Relaxed surfaces of Ti4As3 (I-43d)

Miller indices refer to the conventional cell with roughly a = 7.7 Å. A slab's termination, or an adsorbate's site, needn't be the most stable one. Unless it was free, the lattice is the bulk crystal's, which may come from another functional.

A (310) slab (30 As and 40 Ti atoms), relaxed in r2SCAN with the first 20 atoms held:
70
Lattice="7.6621 0 0 -3.8311 12.1149 0 0 0 26.5728" pbc="T T F"
Ti 0.575 6.785 11.227
As 5.747 2.12 11.287
As 3.831 11.206 11.287
Ti -1.341 11.388 11.954
As 2.873 7.875 12.196
Ti -1.341 4.362 12.438
As 1.916 1.514 13.105
As 3.831 4.543 13.105
Ti 0.575 8.965 13.165
Ti 7.087 0.848 13.286
Ti 5.172 6.905 13.286
As 0.958 11.509 13.407
Ti 1.341 3.998 13.529
Ti 3.256 10.056 13.529
Ti 4.406 1.939 13.65
As 0 6.36 13.71
As -1.916 9.389 13.71
Ti 2.49 6.542 14.377
As -0.958 3.029 14.619
Ti -1.341 11.631 14.861
As -0.944 5.55 7.387
Ti 2.28 1.89 7.944
As -0.126 2.243 8.063
As 1.879 11.131 8.197
As -2.588 9.119 8.316
Ti 4.575 6.498 8.416
Ti 1.206 4.624 8.522
As 3.794 3.833 8.558
Ti -0.502 10.599 8.702
Ti 5.181 1.497 8.811
As 2.059 6.965 8.795
Ti -0.429 7.568 8.821
Ti -3.379 11.616 8.847
Ti 6.238 4.147 9.577
As 2.838 0.581 9.837
Ti 2.541 9.183 9.876
Ti 0.539 1.707 10.655
As -1.909 6.388 10.706
As 0.074 9.363 10.719
Ti 3.292 5.675 10.878
Ti 1.374 11.773 10.905
As 0.948 4.24 10.986
Ti -2.484 8.885 11.041
Ti 3.251 2.823 11.056
As 1.933 8.769 15.539
Ti 4.419 4.117 15.562
As 3.848 11.856 15.57
Ti 1.349 2.068 15.796
As 4.812 6.665 15.753
Ti -0.553 8.076 15.801
Ti -0.52 5.173 15.901
Ti 1.401 11.259 15.924
As 3.925 1.557 16.088
As 1.939 4.551 16.142
Ti 4.408 9.201 16.173
Ti 6.414 1.787 17.027
As -0.96 10.327 17.019
Ti 2.535 6.796 17.204
Ti 3.29 3.267 17.902
Ti 1.457 9.415 18.013
Ti -3.354 11.367 17.988
Ti 3.354 0.335 18.119
As 5.696 4.012 18.126
Ti 5.389 6.524 18.1
Ti 0.511 4.296 18.26
As 0.222 7.035 18.383
As 1.214 1.788 18.524
As 1.904 11.885 18.645
As 3.803 8.53 18.759
Ti -1.422 8.947 18.92

A (310) slab (30 As and 40 Ti atoms), relaxed in r2SCAN with the first 28 atoms held:
70
Lattice="7.6621 0 0 -3.8311 12.1149 0 0 0 26.1484" pbc="T T F"
As 1.916 1.514 10.924
As 3.831 4.543 10.924
Ti 0.575 8.965 10.984
Ti 7.087 0.848 11.105
Ti 5.172 6.905 11.105
As 0.958 11.509 11.227
Ti 1.341 3.998 11.348
Ti 3.256 10.056 11.348
Ti 4.406 1.939 11.469
As 0 6.36 11.529
As -1.916 9.389 11.529
Ti 2.49 6.542 12.196
As -0.958 3.029 12.438
Ti -1.341 11.631 12.68
As 1.916 8.783 13.347
As 3.831 11.812 13.347
Ti 4.406 4.119 13.407
Ti 1.341 2.059 13.528
Ti -0.575 8.117 13.528
As 4.789 6.663 13.65
Ti -0.575 5.21 13.771
Ti 1.341 11.267 13.771
Ti 4.406 9.208 13.892
As 3.831 1.514 13.952
As 1.916 4.543 13.952
Ti 6.322 1.696 14.619
As -0.958 10.298 14.861
Ti 2.49 6.785 15.103
As 2.906 0.686 7.594
Ti -1.135 4.123 7.693
Ti 2.278 9.129 8.176
As -1.918 6.379 8.317
As -0.117 9.484 8.347
As 1.255 4.259 8.439
Ti 0.749 1.553 8.613
Ti 3.353 5.749 8.837
As 3.792 11.08 8.804
Ti 1.206 11.837 8.756
As 5.881 2.104 9.026
Ti 3.38 2.726 9.039
Ti 0.51 6.734 9.091
Ti -2.519 8.774 9.071
Ti -1.417 11.403 9.799
As 2.861 7.826 10.071
Ti 6.285 4.353 10.257
As 5.736 3.929 15.762
As 0.006 7.004 15.811
Ti -3.235 11.384 15.802
As 0.983 1.822 16.016
Ti 3.273 3.273 15.987
Ti 1.328 9.325 16.035
Ti 3.32 0.355 16.182
Ti 5.2 6.408 16.187
Ti 0.532 4.374 16.314
As 3.907 8.823 16.303
As 1.948 11.805 16.369
Ti -1.275 9.078 17.266
Ti 6.345 1.968 17.427
As 2.735 5.317 17.457
Ti 3.274 10.511 18.133
Ti 5.268 4.537 18.237
Ti 0.35 6.428 18.23
Ti 3.296 7.55 18.266
Ti 1.549 1.764 18.364
As -1.993 11.336 18.369
As 4.022 2.063 18.45
Ti 0.519 11.502 18.483
As 1.192 9.001 18.751
As -0.041 3.758 18.892
As -2.012 7.043 18.875

A (100) slab (18 As and 24 Ti atoms), relaxed in r2SCAN:
42
Lattice="7.6621 0 0 0 7.6621 0 0 0 26.1932" pbc="T T F"
As 0.998 7.493 7.287
Ti 6.464 6.578 8.127
Ti 1.548 5.234 8.197
As 4.068 5.633 8.169
Ti 3.17 0.309 8.667
As 5.701 1.166 9.01
As 1.783 2.72 8.952
Ti 4.226 3.262 8.961
Ti 0.521 0.522 9.843
Ti 7.063 3.235 9.924
As 7.656 5.713 10.213
Ti 5.193 6.374 10.641
Ti 2.486 5.236 10.662
As 2.891 0.04 11.16
As 4.77 3.874 11.241
Ti 5.172 1.353 11.719
Ti 2.452 2.506 11.72
As 7.649 1.92 12.125
Ti 7.094 4.423 12.511
Ti 0.578 7.098 12.547
As 1.916 4.79 13.097
As 5.747 6.731 13.097
Ti 3.253 7.098 13.646
Ti 4.399 4.423 13.682
As 3.844 1.92 14.068
Ti 6.322 1.353 14.474
Ti 1.38 2.506 14.474
As 0.941 0.04 15.034
As 6.723 3.874 14.952
Ti 1.345 5.236 15.531
Ti 6.3 6.374 15.552
As 3.838 5.713 15.98
Ti 4.431 3.235 16.27
Ti 3.311 0.522 16.35
As 5.792 1.166 17.183
As 2.048 2.72 17.241
Ti 7.268 3.262 17.232
Ti 0.661 0.309 17.526
Ti 2.283 5.234 17.996
As 7.425 5.633 18.024
Ti 5.03 6.578 18.067
As 2.833 7.493 18.906

A (611) slab (54 As and 72 Ti atoms), relaxed in r2SCAN with the first 52 atoms held:
126
Lattice="10.8359 0 0 0 16.6992 0 0 0 25.7936" pbc="T T F"
Ti 0 5.054 10.737
Ti 0 13.404 10.737
As 10.159 7.69 10.768
As 0.677 16.04 10.768
Ti 8.127 6.108 10.986
Ti 2.709 14.458 10.986
As 7.45 0.659 11.079
As 3.386 9.009 11.079
Ti 3.522 4.087 11.296
Ti 7.314 12.437 11.296
Ti 4.605 6.724 11.918
As 6.772 8.13 11.856
Ti 6.231 15.073 11.918
As 4.063 16.48 11.856
Ti 5.418 1.978 11.98
As 6.095 4.614 12.011
Ti 5.418 10.327 11.98
As 4.741 12.964 12.011
Ti 8.127 3.032 12.229
Ti 2.709 11.381 12.229
As 2.032 5.933 12.322
As 8.804 14.282 12.322
Ti 1.896 1.011 12.539
Ti 8.94 9.36 12.539
As 9.481 5.054 13.099
As 1.354 13.403 13.099
Ti 0.813 3.648 13.161
Ti 0 7.251 13.223
Ti 10.023 11.997 13.161
Ti 0 15.601 13.223
As 10.159 1.538 13.254
As 0.677 9.888 13.254
Ti 2.709 8.305 13.472
Ti 8.127 16.655 13.472
As 3.386 2.856 13.565
As 7.45 11.206 13.565
Ti 7.314 6.284 13.782
Ti 3.522 14.634 13.782
As 6.772 1.978 14.342
As 4.063 10.327 14.342
Ti 4.605 0.571 14.404
Ti 6.231 8.921 14.404
Ti 5.418 4.175 14.466
As 4.741 6.812 14.497
Ti 5.418 12.525 14.466
As 6.095 15.161 14.497
Ti 2.709 5.229 14.715
Ti 8.127 13.579 14.715
As 8.804 8.13 14.808
As 2.032 16.48 14.808
Ti 8.94 3.208 15.025
Ti 1.896 11.558 15.025
As 1.918 1.623 7.377
As 8.918 9.973 7.377
Ti 8.888 5.072 7.959
Ti 1.948 13.422 7.959
As 9.316 0.595 8.092
As 0.541 5.388 8.078
As 1.52 8.945 8.092
As 10.295 13.738 8.078
Ti 10.116 7.852 8.269
Ti 0.72 16.202 8.269
Ti 10.752 2.741 8.418
As 7.448 6.97 8.435
Ti 0.084 11.09 8.418
As 3.388 15.32 8.435
Ti 2.644 3.772 8.604
Ti 8.192 12.122 8.604
Ti 7.437 1.919 8.996
Ti 3.399 10.269 8.996
As 4.049 5.884 9.241
As 6.787 14.234 9.241
As 4.875 2.323 9.25
As 5.961 10.673 9.25
Ti 6.174 4.582 9.499
Ti 4.662 12.931 9.499
Ti 5.42 8.048 9.619
Ti 5.416 16.398 9.619
Ti 2.716 0.894 9.791
Ti 8.12 9.244 9.791
As 8.769 3.739 9.91
As 2.067 12.088 9.91
Ti 1.973 7.102 9.953
Ti 8.863 15.452 9.953
As 1.344 2.866 10.641
As 9.492 11.215 10.641
Ti 10.042 1.42 10.714
Ti 0.794 9.77 10.714
Ti 0.031 1.054 15.647
As 0.748 3.706 15.649
As 1.362 7.264 15.584
Ti 10.804 9.403 15.647
As 10.088 12.056 15.649
As 9.474 15.613 15.584
Ti 10.043 5.839 15.724
Ti 0.793 14.189 15.724
As 7.443 5.097 16.045
As 3.392 13.447 16.045
Ti 2.852 2.172 16.12
Ti 7.984 10.522 16.12
Ti 7.312 0.123 16.201
Ti 3.524 8.473 16.201
Ti 6.141 2.737 16.766
Ti 5.439 6.344 16.782
Ti 4.695 11.087 16.766
Ti 5.397 14.693 16.782
As 4.089 4.23 17.042
As 6.747 12.58 17.042
As 4.872 0.484 17.173
Ti 8.271 7.499 17.169
As 5.964 8.834 17.173
Ti 2.565 15.848 17.169
Ti 1.855 5.392 17.269
Ti 8.981 13.741 17.269
As 8.517 1.903 17.675
As 2.319 10.252 17.675
Ti 10.684 3.218 17.84
Ti 0.151 11.567 17.84
Ti 0.656 8.106 17.904
Ti 10.18 16.455 17.904
As 1.379 1.219 18.11
As 9.457 9.569 18.11
Ti 8.321 4.422 18.166
Ti 2.514 12.772 18.166
As 10.384 5.807 18.453
As 0.452 14.156 18.453

A (110) slab (12 As and 16 Ti atoms), relaxed in r2SCAN:
28
Lattice="6.6356 0 0 -2.2119 6.2561 0 0 0 25.5359" pbc="T T F"
Ti 3.037 5.379 7.767
As 1.426 3.535 7.897
Ti 0.788 1.115 8.424
As -1.445 4.777 8.606
As 4.942 1.229 9.12
Ti 0.837 5.761 9.481
Ti 3.237 3.202 9.795
Ti -0.134 3.098 10.142
As 1.67 1.236 10.776
Ti 4.047 5.806 10.796
As 1.701 4.61 11.476
Ti 4.119 1.133 11.869
As 4.912 3.545 12.069
Ti -0.383 5.619 12.687
Ti 0.723 2.491 12.849
As 6.018 0.417 13.467
Ti 3.013 4.261 13.667
As 2.806 1.482 14.06
Ti 5.153 2.678 14.74
As 0.564 4.364 14.76
Ti -1.24 6.226 15.394
Ti 4.343 0.074 15.741
Ti 1.943 2.633 16.055
As 3.836 4.357 16.416
As -0.339 1.649 16.93
Ti -0.318 4.243 17.112
As 2.532 0.407 17.639
Ti 4.143 2.251 17.769

A (211) slab (24 As and 32 Ti atoms), relaxed in r2SCAN with the first 22 atoms held:
56
Lattice="6.6356 0 0 0 10.8359 0 0 0 26.5086" pbc="T T F"
As 1.659 6.772 10.947
As 4.977 9.481 10.947
Ti 2.986 0 11.886
Ti 6.304 5.418 11.886
Ti 4.092 7.314 12.042
Ti 0.774 8.94 12.042
Ti 2.102 2.709 12.512
Ti 5.42 2.709 12.512
As 0.553 0.677 12.903
As 3.871 4.741 12.903
Ti 1.88 6.231 13.606
Ti 5.198 10.023 13.606
As 6.083 7.45 13.685
As 2.765 8.804 13.685
As 3.871 1.354 14.076
As 0.553 4.063 14.076
Ti 1.88 0 15.014
Ti 5.198 5.418 15.014
Ti 6.304 1.896 15.17
Ti 2.986 3.522 15.17
Ti 0.996 8.127 15.64
Ti 4.314 8.127 15.64
As 1.454 7.476 7.367
As 4.771 8.778 7.367
Ti 3.728 6.333 7.491
Ti 0.41 9.92 7.491
As 6.232 1.452 7.738
As 2.914 3.966 7.738
Ti 4.293 0.005 8.793
Ti 0.975 5.413 8.793
Ti 1.847 2.016 8.949
Ti 5.164 3.402 8.949
Ti 3.214 8.057 9.392
Ti 6.532 8.196 9.392
As 5.077 6.029 9.63
As 1.759 10.224 9.63
Ti 6.361 0.746 10.471
As 3.881 2.005 10.536
As 0.563 3.413 10.536
Ti 3.043 4.672 10.471
As 2.725 6.113 15.961
As 6.042 10.14 15.961
Ti 4.12 0.802 16.776
Ti 0.802 4.616 16.776
As 1.714 2.042 16.862
As 5.032 3.376 16.862
As 6.016 6.849 17.368
As 2.698 9.404 17.368
Ti 0.689 0.047 17.889
Ti 4.007 5.371 17.889
Ti 1.788 7.077 18.166
Ti 5.106 9.176 18.166
Ti 3.349 2.665 18.681
Ti 0.031 2.753 18.681
As 5.204 0.721 19.272
As 1.886 4.697 19.272

A (411) slab (36 As and 48 Ti atoms), relaxed in r2SCAN with the first 33 atoms held:
84
Lattice="10.8359 0 0 -5.418 11.4932 0 0 0 25.446" pbc="T T F"
As 0.677 2.554 10.827
Ti 2.709 0.957 10.872
Ti -0.813 4.661 10.962
Ti 1.896 10.408 10.962
As 1.354 6.066 11.053
As 7.45 3.831 11.278
Ti 0 8.237 11.414
As -0.677 10.855 11.73
Ti -2.709 9.258 11.775
Ti 6.231 1.469 11.865
Ti 3.522 7.215 11.865
As 4.063 2.873 11.955
As 8.804 0.639 12.181
Ti 5.418 5.044 12.317
As 6.095 7.662 12.633
Ti -2.709 6.065 12.678
Ti 1.896 4.023 12.768
Ti 4.605 9.769 12.768
As -4.063 11.174 12.858
As 2.032 8.939 13.084
Ti 0 1.852 13.22
As -0.677 4.47 13.536
Ti 8.127 2.873 13.581
Ti 3.522 0.83 13.671
Ti 0.813 6.577 13.671
As -1.354 7.981 13.761
As 3.386 5.747 13.987
Ti 0 10.153 14.123
As 6.095 1.277 14.439
Ti 2.709 11.174 14.484
Ti 4.605 3.384 14.574
Ti -3.522 9.131 14.574
As 6.772 4.789 14.664
As 6.703 7.21 7.391
As 2.082 5.24 7.583
Ti 4.609 5.766 7.635
Ti 1.941 0.205 7.736
As 10.263 0.526 7.802
Ti 5.471 9.426 8.016
As -1.456 4.089 8.301
As 3.375 2.075 8.405
Ti 0.734 2.866 8.368
Ti -2.089 8.437 8.389
Ti 2.736 10.594 8.383
As 0.575 8.867 8.62
Ti 0.012 6.177 8.776
Ti 2.703 7.322 9.115
As 6.71 0.956 9.168
Ti 7.385 5.344 9.156
Ti -0.821 11.03 9.227
As -3.388 10.171 9.552
Ti 5.4 3.088 9.696
Ti 8.864 2.06 9.93
Ti 2.666 4.164 9.98
As 4.757 5.699 10
Ti 6.181 7.844 10.099
As 4.033 9.259 10.144
As -2.012 7.003 10.378
Ti 5.379 11.464 10.425
As 1.984 2.629 15.044
Ti 5.407 6.929 14.96
As 4.697 9.555 15.231
Ti -1.903 5.938 15.439
Ti 0.851 0.13 15.512
As 9.505 1.58 15.536
Ti 2.614 7.983 15.558
As -1.975 10.833 15.699
Ti -0.232 3.832 15.977
Ti -0.632 8.516 16.241
Ti 7.358 2.795 16.253
Ti 2.881 4.872 16.285
As 0.656 6.272 16.391
Ti 5.384 0.531 16.661
As 1.446 9.977 16.713
Ti 2.821 1.464 17.079
Ti 6.291 5.318 17.147
As -2.983 7.687 17.064
Ti 3.761 11.061 17.06
As 4.872 3.066 17.314
Ti 5.635 8.789 17.321
As 4.149 6.779 17.414
As 8.693 4.408 17.634
Ti -2.663 10.087 17.859
As -4.763 11.284 18.202
